Relaxed structures from a DFT study of the etch step (*O)3SiF + HF(g) + H2O(g) → (*O)2SiF2 + *OH + H2O(g) (HF breaking the Si-O back bond, with H2O as the proton's relay) on α-quartz SiO2(10-10) with 7.6 vicinal silanols per nm²

They can include metastable forms and reference structures, such as a clean host or a free molecule. Learned potentials proposed many of the starting structures, and made any amorphous part.

A slab (F2H20O69Si30), relaxed in r2SCAN+rVV10 with the first 50 atoms held:
121
Lattice="11.1211 0 0 0.9374 11.7659 0 0 0 25" pbc="T T F"
O 2.27 1.44 6
O 9.13 3.794 6
O 4.869 6.147 6
O 11.729 8.5 6
O 7.468 10.853 6
H 9.507 0.821 6.15
H 1.326 1.627 6.058
H 5.245 3.174 6.15
H 8.186 3.98 6.058
H 0.985 5.527 6.15
H 3.925 6.333 6.058
H 7.845 7.88 6.15
H 10.785 8.686 6.058
H 3.584 10.234 6.15
H 6.524 11.04 6.058
O 10.154 1.363 6.607
O 5.893 3.716 6.607
O 1.633 6.069 6.607
O 8.493 8.422 6.607
O 4.232 10.776 6.607
Si 2.844 0.477 7.166
Si 9.704 2.83 7.166
Si 5.443 5.183 7.166
Si 1.182 7.536 7.166
Si 8.042 9.889 7.166
O 4.239 1.069 7.729
O 11.099 3.422 7.729
O 6.838 5.776 7.729
O 2.577 8.129 7.729
O 9.437 10.482 7.729
O 1.736 0.404 8.335
O 8.596 2.757 8.335
O 4.335 5.111 8.335
O 11.195 7.464 8.335
O 6.935 9.817 8.335
O 6.589 1.14 8.897
O 2.328 3.493 8.897
O 9.188 5.846 8.897
O 4.928 8.199 8.897
O 11.788 10.553 8.897
Si 5.005 1.33 9.123
Si 0.744 3.684 9.123
Si 7.604 6.037 9.123
Si 3.343 8.39 9.123
Si 10.203 10.743 9.123
Si 8.002 1.723 9.425
Si 3.741 4.076 9.425
Si 10.601 6.429 9.425
Si 6.34 8.782 9.425
Si 2.079 11.135 9.425
O 9.009 0.484 9.649
O 7.347 7.544 9.65
O 4.742 2.833 9.658
O 0.479 5.186 9.653
O 3.082 9.896 9.657
O 4.438 0.263 10.183
O 0.215 2.624 10.227
O 7.035 4.988 10.209
O 2.78 7.347 10.216
O 9.667 9.7 10.231
O 1.007 0.149 10.838
O 7.793 2.508 10.815
O 3.532 4.868 10.813
O 10.401 7.214 10.816
O 6.11 9.555 10.819
Si 0.631 1.626 11.425
Si 7.443 3.976 11.396
Si 3.164 6.327 11.405
Si 10.056 8.675 11.413
Si 5.79 11.035 11.386
O 8.763 4.554 12.13
H 3.699 11.22 12.09
O 7.14 11.578 12.084
O 1.951 2.174 12.178
O 4.466 6.903 12.18
O 11.363 9.219 12.203
O 10.482 1.469 12.404
O 6.185 3.858 12.399
O 1.882 6.206 12.374
O 8.777 8.548 12.389
O 4.569 11.008 12.45
O 6.84 7.01 13.349
O 9.479 11.66 13.334
O 11.097 4.628 13.37
Si 6.961 0.169 13.459
O 4.279 2.338 13.454
Si 9.514 4.887 13.519
Si 2.682 2.561 13.582
Si 5.256 7.164 13.557
Si 9.973 0.596 13.674
Si 5.756 2.95 13.677
Si 1.419 5.32 13.655
Si 8.297 7.658 13.654
O 2.456 9.209 13.678
Si 0.873 9.559 13.651
O 6.792 1.723 13.817
O 2.491 4.14 13.868
O 9.325 6.444 13.891
O 11.929 11.14 13.936
O 4.991 8.667 14.102
O 8.948 3.94 14.719
O 4.766 6.114 14.711
Si 3.671 9.333 14.721
O 7.315 10.992 14.666
O 2.132 1.658 14.794
O 11.313 8.668 14.827
H 6.371 11.061 14.857
O 10.022 1.49 15.009
H 9.607 2.378 14.995
O 6.012 3.8 15.031
H 8.005 3.982 14.964
O 1.505 6.21 14.996
O 8.401 8.552 14.998
H 10.365 8.732 15.042
H 7.974 9.435 14.987
H 1.205 1.681 15.057
H 5.553 4.664 15.079
H 3.867 6.181 15.064
H 1.007 7.045 15.066
F 4.039 10.782 15.196
F 3.265 8.549 16.028

A slab (F2H20O69Si30), relaxed in r2SCAN+rVV10 with the first 50 atoms held:
121
Lattice="11.1211 0 0 0.9374 11.7659 0 0 0 25" pbc="T T F"
O 2.27 1.44 6
O 9.13 3.794 6
O 4.869 6.147 6
O 11.729 8.5 6
O 7.468 10.853 6
H 9.507 0.821 6.15
H 1.326 1.627 6.058
H 5.245 3.174 6.15
H 8.186 3.98 6.058
H 0.985 5.527 6.15
H 3.925 6.333 6.058
H 7.845 7.88 6.15
H 10.785 8.686 6.058
H 3.584 10.234 6.15
H 6.524 11.04 6.058
O 10.154 1.363 6.607
O 5.893 3.716 6.607
O 1.633 6.069 6.607
O 8.493 8.422 6.607
O 4.232 10.776 6.607
Si 2.844 0.477 7.166
Si 9.704 2.83 7.166
Si 5.443 5.183 7.166
Si 1.182 7.536 7.166
Si 8.042 9.889 7.166
O 4.239 1.069 7.729
O 11.099 3.422 7.729
O 6.838 5.776 7.729
O 2.577 8.129 7.729
O 9.437 10.482 7.729
O 1.736 0.404 8.335
O 8.596 2.757 8.335
O 4.335 5.111 8.335
O 11.195 7.464 8.335
O 6.935 9.817 8.335
O 6.589 1.14 8.897
O 2.328 3.493 8.897
O 9.188 5.846 8.897
O 4.928 8.199 8.897
O 11.788 10.553 8.897
Si 5.005 1.33 9.123
Si 0.744 3.684 9.123
Si 7.604 6.037 9.123
Si 3.343 8.39 9.123
Si 10.203 10.743 9.123
Si 8.002 1.723 9.425
Si 3.741 4.076 9.425
Si 10.601 6.429 9.425
Si 6.34 8.782 9.425
Si 2.079 11.135 9.425
O 0.484 5.19 9.647
O 9.004 0.483 9.651
O 4.745 2.835 9.655
O 7.345 7.543 9.654
O 3.081 9.894 9.651
O 4.443 0.268 10.201
O 0.212 2.64 10.24
O 7.051 4.988 10.21
O 2.782 7.345 10.22
O 9.662 9.695 10.226
O 0.945 0.155 10.818
O 7.806 2.511 10.819
O 3.557 4.871 10.814
O 10.401 7.213 10.818
O 6.098 9.556 10.818
Si 0.711 1.641 11.412
Si 7.503 3.993 11.389
Si 3.17 6.324 11.403
Si 10.043 8.672 11.408
Si 5.898 11.06 11.375
O 7.347 11.577 11.896
O 2.105 2.199 12.022
O 8.843 4.557 12.097
O 4.456 6.912 12.199
O 11.332 9.213 12.226
O 6.274 3.93 12.43
O 1.899 6.166 12.38
O 8.753 8.533 12.374
O 10.688 1.56 12.548
O 4.817 11.104 12.582
O 9.64 11.669 13.125
Si 7.136 0.2 13.271
O 4.391 2.334 13.359
O 11.129 4.636 13.411
O 6.819 7.014 13.365
Si 2.783 2.524 13.461
Si 9.546 4.88 13.516
H 5.214 11.004 13.454
Si 5.853 2.942 13.64
Si 5.236 7.123 13.585
Si 8.286 7.644 13.641
Si 10.074 0.597 13.695
O 6.916 1.728 13.71
Si 1.474 5.269 13.663
O 2.388 9.053 13.733
Si 0.833 9.522 13.68
O 2.533 4.072 13.853
O 9.311 6.433 13.895
O 11.991 11.105 13.983
O 4.925 8.6 14.201
O 7.368 11.043 14.459
O 2.137 1.642 14.643
H 2.213 0.684 14.65
O 8.968 3.926 14.701
O 4.776 6.024 14.706
Si 3.571 9.212 14.791
O 11.248 8.649 14.854
H 7.976 9.454 14.881
H 9.559 2.307 15.037
H 8.028 3.97 14.953
H 3.862 6.039 15.029
O 1.621 6.16 15.007
O 8.375 8.566 14.974
O 9.808 1.364 15.073
O 6.068 3.711 15.052
H 5.601 4.57 15.116
H 1.088 6.967 15.105
H 10.298 8.713 15.054
F 3.864 10.725 15.164
H 7.256 11.507 15.295
F 3.199 8.519 16.151

A slab (F2H20O69Si30), relaxed in r2SCAN+rVV10 with the first 50 atoms held:
121
Lattice="11.1211 0 0 0.9374 11.7659 0 0 0 25" pbc="T T F"
O 2.27 1.44 6
O 9.13 3.794 6
O 4.869 6.147 6
O 11.729 8.5 6
O 7.468 10.853 6
H 9.507 0.821 6.15
H 1.326 1.627 6.058
H 5.245 3.174 6.15
H 8.186 3.98 6.058
H 0.985 5.527 6.15
H 3.925 6.333 6.058
H 7.845 7.88 6.15
H 10.785 8.686 6.058
H 3.584 10.234 6.15
H 6.524 11.04 6.058
O 10.154 1.363 6.607
O 5.893 3.716 6.607
O 1.633 6.069 6.607
O 8.493 8.422 6.607
O 4.232 10.776 6.607
Si 2.844 0.477 7.166
Si 9.704 2.83 7.166
Si 5.443 5.183 7.166
Si 1.182 7.536 7.166
Si 8.042 9.889 7.166
O 4.239 1.069 7.729
O 11.099 3.422 7.729
O 6.838 5.776 7.729
O 2.577 8.129 7.729
O 9.437 10.482 7.729
O 1.736 0.404 8.335
O 8.596 2.757 8.335
O 4.335 5.111 8.335
O 11.195 7.464 8.335
O 6.935 9.817 8.335
O 6.589 1.14 8.897
O 2.328 3.493 8.897
O 9.188 5.846 8.897
O 4.928 8.199 8.897
O 11.788 10.553 8.897
Si 5.005 1.33 9.123
Si 0.744 3.684 9.123
Si 7.604 6.037 9.123
Si 3.343 8.39 9.123
Si 10.203 10.743 9.123
Si 8.002 1.723 9.425
Si 3.741 4.076 9.425
Si 10.601 6.429 9.425
Si 6.34 8.782 9.425
Si 2.079 11.135 9.425
O 9.01 0.484 9.647
O 4.743 2.835 9.652
O 0.48 5.186 9.654
O 7.346 7.544 9.652
O 3.084 9.898 9.659
O 4.472 0.273 10.213
O 0.208 2.616 10.217
O 7.052 4.985 10.209
O 2.778 7.35 10.219
O 9.658 9.696 10.221
O 0.998 0.145 10.842
O 7.795 2.503 10.819
O 3.548 4.873 10.811
O 10.391 7.213 10.814
O 6.087 9.551 10.817
Si 0.689 1.647 11.416
Si 7.496 3.986 11.391
Si 3.173 6.329 11.405
Si 10.035 8.673 11.407
Si 5.725 11.009 11.418
H 3.576 11.098 11.93
O 2.066 2.212 12.042
O 8.845 4.545 12.087
O 4.469 6.917 12.18
O 11.337 9.208 12.206
O 7.014 11.468 12.26
O 6.27 3.919 12.431
O 1.901 6.186 12.382
O 8.748 8.549 12.374
O 4.422 10.974 12.382
O 10.635 1.545 12.507
O 9.52 11.717 12.995
O 4.358 2.342 13.337
Si 7.047 0.186 13.433
O 11.128 4.643 13.41
O 6.825 7.02 13.372
Si 2.76 2.542 13.479
Si 9.544 4.89 13.505
Si 9.95 0.596 13.629
Si 5.24 7.179 13.567
Si 8.289 7.657 13.645
Si 5.811 2.96 13.654
Si 1.468 5.291 13.668
O 2.417 9.195 13.667
Si 0.831 9.537 13.661
O 6.856 1.741 13.787
O 2.525 4.094 13.854
O 9.321 6.445 13.862
O 11.853 11.111 13.969
O 4.967 8.691 14.095
O 2.107 1.659 14.65
O 8.942 3.955 14.695
O 4.743 6.129 14.718
Si 3.638 9.349 14.694
H 2.367 0.741 14.777
O 11.306 8.613 14.83
O 7.615 11.084 14.783
H 8.005 4.035 14.948
O 9.647 1.362 15.001
H 9.424 2.312 14.972
O 5.985 3.776 15.043
O 1.618 6.185 15.008
H 3.831 6.183 15.045
O 8.416 8.547 14.991
H 10.357 8.654 15.048
H 8.049 9.458 14.971
H 5.521 4.638 15.084
H 1.102 7.007 15.092
F 3.914 10.837 15.141
H 7.729 11.562 15.611
F 3.258 8.606 16.032

A slab (F2H20O69Si30), relaxed in r2SCAN+rVV10 with the first 50 atoms held:
121
Lattice="11.1211 0 0 0.9374 11.7659 0 0 0 25" pbc="T T F"
O 2.27 1.44 6
O 9.13 3.794 6
O 4.869 6.147 6
O 11.729 8.5 6
O 7.468 10.853 6
H 9.507 0.821 6.15
H 1.326 1.627 6.058
H 5.245 3.174 6.15
H 8.186 3.98 6.058
H 0.985 5.527 6.15
H 3.925 6.333 6.058
H 7.845 7.88 6.15
H 10.785 8.686 6.058
H 3.584 10.234 6.15
H 6.524 11.04 6.058
O 10.154 1.363 6.607
O 5.893 3.716 6.607
O 1.633 6.069 6.607
O 8.493 8.422 6.607
O 4.232 10.776 6.607
Si 2.844 0.477 7.166
Si 9.704 2.83 7.166
Si 5.443 5.183 7.166
Si 1.182 7.536 7.166
Si 8.042 9.889 7.166
O 4.239 1.069 7.729
O 11.099 3.422 7.729
O 6.838 5.776 7.729
O 2.577 8.129 7.729
O 9.437 10.482 7.729
O 1.736 0.404 8.335
O 8.596 2.757 8.335
O 4.335 5.111 8.335
O 11.195 7.464 8.335
O 6.935 9.817 8.335
O 6.589 1.14 8.897
O 2.328 3.493 8.897
O 9.188 5.846 8.897
O 4.928 8.199 8.897
O 11.788 10.553 8.897
Si 5.005 1.33 9.123
Si 0.744 3.684 9.123
Si 7.604 6.037 9.123
Si 3.343 8.39 9.123
Si 10.203 10.743 9.123
Si 8.002 1.723 9.425
Si 3.741 4.076 9.425
Si 10.601 6.429 9.425
Si 6.34 8.782 9.425
Si 2.079 11.135 9.425
O 0.483 5.19 9.648
O 9.005 0.483 9.651
O 4.743 2.834 9.657
O 7.346 7.544 9.653
O 3.082 9.895 9.65
O 4.455 0.264 10.198
O 0.215 2.643 10.243
O 7.051 4.991 10.217
O 2.786 7.346 10.22
O 9.656 9.695 10.223
O 0.94 0.156 10.817
O 7.802 2.508 10.818
O 3.552 4.871 10.814
O 10.397 7.213 10.817
O 6.085 9.548 10.821
Si 0.703 1.64 11.414
Si 7.482 3.983 11.396
Si 3.173 6.327 11.405
Si 10.042 8.674 11.406
Si 5.858 11.041 11.384
O 2.096 2.185 12.042
O 7.268 11.576 11.977
O 8.815 4.54 12.123
O 4.461 6.906 12.203
O 11.339 9.221 12.208
O 6.233 3.891 12.415
O 1.892 6.185 12.372
O 8.758 8.537 12.378
O 10.676 1.57 12.544
O 4.717 11 12.533
O 9.623 11.682 13.081
Si 7.124 0.19 13.316
H 4.879 11.583 13.279
O 4.361 2.276 13.392
O 11.135 4.632 13.405
O 6.831 7.001 13.366
Si 2.756 2.545 13.48
Si 9.549 4.875 13.523
Si 5.825 2.924 13.648
Si 5.247 7.136 13.585
Si 8.294 7.64 13.644
Si 10.05 0.598 13.676
O 6.898 1.723 13.744
Si 1.472 5.288 13.656
O 2.421 9.099 13.682
Si 0.857 9.532 13.654
O 2.555 4.105 13.831
O 9.326 6.432 13.886
O 11.977 11.114 13.969
O 4.957 8.618 14.182
O 7.458 11.038 14.55
H 2.079 0.756 14.734
O 2.078 1.715 14.68
O 8.98 3.932 14.723
O 4.777 6.05 14.717
Si 3.615 9.288 14.727
O 11.291 8.644 14.83
H 8.003 9.445 14.908
H 9.538 2.299 15.033
O 6.023 3.723 15.041
H 8.038 3.977 14.966
H 3.865 6.085 15.044
O 1.615 6.173 15.002
O 8.395 8.55 14.982
H 10.341 8.699 15.037
O 9.772 1.352 15.059
H 5.565 4.588 15.089
H 1.095 6.992 15.092
F 3.885 10.808 15.09
H 7.37 11.507 15.386
F 3.22 8.629 16.102

A slab (F2H20O69Si30), relaxed in r2SCAN+rVV10 with the first 50 atoms held:
121
Lattice="11.1211 0 0 0.9374 11.7659 0 0 0 25" pbc="T T F"
O 2.27 1.44 6
O 9.13 3.794 6
O 4.869 6.147 6
O 11.729 8.5 6
O 7.468 10.853 6
H 1.326 1.627 6.058
H 8.186 3.98 6.058
H 3.925 6.333 6.058
H 10.785 8.686 6.058
H 6.524 11.04 6.058
H 9.506 0.821 6.15
H 5.246 3.174 6.15
H 0.985 5.527 6.15
H 7.845 7.88 6.15
H 3.584 10.234 6.15
O 10.154 1.363 6.607
O 5.894 3.716 6.607
O 1.632 6.069 6.607
O 8.493 8.422 6.607
O 4.232 10.776 6.607
Si 2.844 0.477 7.166
Si 9.704 2.83 7.166
Si 5.443 5.183 7.166
Si 1.182 7.536 7.166
Si 8.042 9.89 7.166
O 4.239 1.069 7.729
O 11.099 3.422 7.729
O 6.838 5.776 7.729
O 2.577 8.129 7.729
O 9.437 10.482 7.729
O 1.736 0.404 8.334
O 8.596 2.757 8.334
O 4.335 5.11 8.334
O 11.196 7.464 8.334
O 6.935 9.817 8.334
O 6.589 1.14 8.897
O 2.328 3.493 8.897
O 9.188 5.846 8.897
O 4.928 8.199 8.897
O 11.788 10.552 8.897
Si 5.005 1.33 9.123
Si 0.744 3.684 9.123
Si 7.604 6.037 9.123
Si 3.343 8.39 9.123
Si 10.203 10.743 9.123
Si 8.002 1.723 9.425
Si 3.741 4.076 9.425
Si 10.601 6.429 9.425
Si 6.34 8.782 9.425
Si 2.079 11.135 9.425
O 9.008 0.484 9.648
O 7.347 7.544 9.65
O 4.741 2.833 9.657
O 0.479 5.186 9.653
O 3.082 9.896 9.657
O 4.439 0.263 10.185
O 0.214 2.624 10.226
O 7.034 4.988 10.209
O 2.78 7.347 10.217
O 9.668 9.7 10.232
O 1.006 0.149 10.838
O 7.793 2.508 10.815
O 3.533 4.868 10.813
O 10.401 7.214 10.816
O 6.109 9.555 10.819
Si 0.631 1.626 11.424
Si 7.445 3.977 11.395
Si 3.169 6.327 11.405
Si 10.058 8.675 11.413
Si 5.79 11.035 11.388
O 8.767 4.556 12.124
H 3.699 11.216 12.09
O 7.141 11.575 12.087
O 1.951 2.177 12.176
O 4.474 6.903 12.174
O 11.366 9.217 12.203
O 10.482 1.47 12.404
O 6.191 3.86 12.402
O 1.891 6.207 12.38
O 8.778 8.548 12.389
O 4.569 11.008 12.451
O 9.481 11.659 13.333
O 4.281 2.338 13.445
O 11.101 4.628 13.364
O 6.843 7.009 13.351
Si 6.963 0.167 13.46
Si 9.519 4.886 13.514
Si 2.685 2.558 13.579
Si 5.259 7.164 13.554
Si 9.974 0.595 13.673
Si 5.758 2.949 13.676
Si 1.422 5.319 13.657
Si 8.3 7.657 13.654
O 2.455 9.206 13.682
Si 0.873 9.559 13.652
O 6.792 1.721 13.818
O 2.49 4.136 13.873
O 9.329 6.442 13.889
O 11.931 11.14 13.933
O 4.993 8.666 14.1
O 8.952 3.938 14.713
O 4.765 6.112 14.705
Si 3.672 9.328 14.722
O 7.32 10.99 14.668
O 2.14 1.648 14.788
O 11.311 8.671 14.829
H 6.378 11.063 14.866
O 10.023 1.488 15.009
H 9.61 2.376 14.994
O 6.007 3.795 15.034
H 8.011 3.983 14.962
O 1.501 6.207 14.999
O 8.407 8.551 14.998
H 10.362 8.734 15.04
H 7.98 9.433 14.988
H 1.214 1.673 15.058
H 5.548 4.66 15.08
H 3.871 6.189 15.068
H 1.003 7.042 15.067
F 4.038 10.774 15.204
F 3.27 8.536 16.027

A slab (F2H20O69Si30), relaxed in r2SCAN+rVV10 with the first 50 atoms held:
121
Lattice="11.1211 0 0 0.9374 11.7659 0 0 0 25" pbc="T T F"
O 2.27 1.44 6
O 9.13 3.794 6
O 4.869 6.147 6
O 11.729 8.5 6
O 7.468 10.853 6
H 9.507 0.821 6.15
H 1.326 1.627 6.058
H 5.245 3.174 6.15
H 8.186 3.98 6.058
H 0.985 5.527 6.15
H 3.925 6.333 6.058
H 7.845 7.88 6.15
H 10.785 8.686 6.058
H 3.584 10.234 6.15
H 6.524 11.04 6.058
O 10.154 1.363 6.607
O 5.893 3.716 6.607
O 1.633 6.069 6.607
O 8.493 8.422 6.607
O 4.232 10.776 6.607
Si 2.844 0.477 7.166
Si 9.704 2.83 7.166
Si 5.443 5.183 7.166
Si 1.182 7.536 7.166
Si 8.042 9.889 7.166
O 4.239 1.069 7.729
O 11.099 3.422 7.729
O 6.838 5.776 7.729
O 2.577 8.129 7.729
O 9.437 10.482 7.729
O 1.736 0.404 8.335
O 8.596 2.757 8.335
O 4.335 5.111 8.335
O 11.195 7.464 8.335
O 6.935 9.817 8.335
O 6.589 1.14 8.897
O 2.328 3.493 8.897
O 9.188 5.846 8.897
O 4.928 8.199 8.897
O 11.788 10.553 8.897
Si 5.005 1.33 9.123
Si 0.744 3.684 9.123
Si 7.604 6.037 9.123
Si 3.343 8.39 9.123
Si 10.203 10.743 9.123
Si 8.002 1.723 9.425
Si 3.741 4.076 9.425
Si 10.601 6.429 9.425
Si 6.34 8.782 9.425
Si 2.079 11.135 9.425
O 9.01 0.484 9.647
O 4.747 2.838 9.638
O 0.487 5.191 9.654
O 7.34 7.541 9.654
O 3.077 9.891 9.651
O 11.329 2.627 10.215
O 7.059 4.984 10.211
O 2.819 7.332 10.224
O 9.573 9.683 10.169
O 4.478 0.306 10.27
O 0.97 0.16 10.816
O 7.787 2.494 10.82
O 3.613 4.868 10.827
O 10.37 7.217 10.807
O 6.1 9.581 10.813
Si 0.78 1.664 11.379
Si 7.543 3.989 11.381
Si 3.282 6.333 11.4
Si 9.881 8.654 11.368
Si 5.831 11.047 11.447
O 2.181 2.267 11.919
O 8.936 4.52 12.007
O 4.537 6.978 12.197
O 11.065 9.265 12.245
O 7.182 11.538 12.193
O 8.562 8.448 12.279
O 2.013 6.232 12.407
O 6.373 3.956 12.479
O 10.843 1.635 12.582
O 4.629 10.958 12.551
H 2.251 8.047 12.817
O 8.747 0.141 12.906
O 4.436 2.36 13.24
O 2.338 8.94 13.182
O 11.208 4.664 13.339
Si 7.22 0.251 13.387
Si 2.846 2.546 13.376
Si 9.616 4.87 13.43
Si 10.139 0.604 13.609
O 6.807 6.967 13.557
Si 5.231 7.29 13.632
Si 8.287 7.614 13.644
Si 0.854 9.49 13.553
Si 5.858 2.983 13.667
Si 1.538 5.292 13.659
O 2.575 4.078 13.831
O 9.346 6.41 13.796
O 6.885 1.755 13.85
O 11.988 11.066 13.861
Si 4.551 10.348 14.042
O 5.094 8.843 14.059
O 2.351 1.492 14.491
O 9.051 3.898 14.615
O 8.085 11.063 14.716
O 4.618 6.314 14.781
O 11.443 8.593 14.809
H 1.474 1.518 14.884
H 8.151 4.033 14.946
O 8.588 8.53 14.939
H 8.376 9.493 14.877
F 3.243 10.517 14.878
F 5.545 11.215 14.942
O 9.988 1.336 15.035
H 9.637 2.246 15.015
O 1.651 6.183 15.004
H 3.685 6.386 15.042
H 10.492 8.598 15.031
O 5.909 3.814 15.052
H 5.437 4.668 15.08
H 1.15 7.026 15.053
H 7.285 11.188 15.241
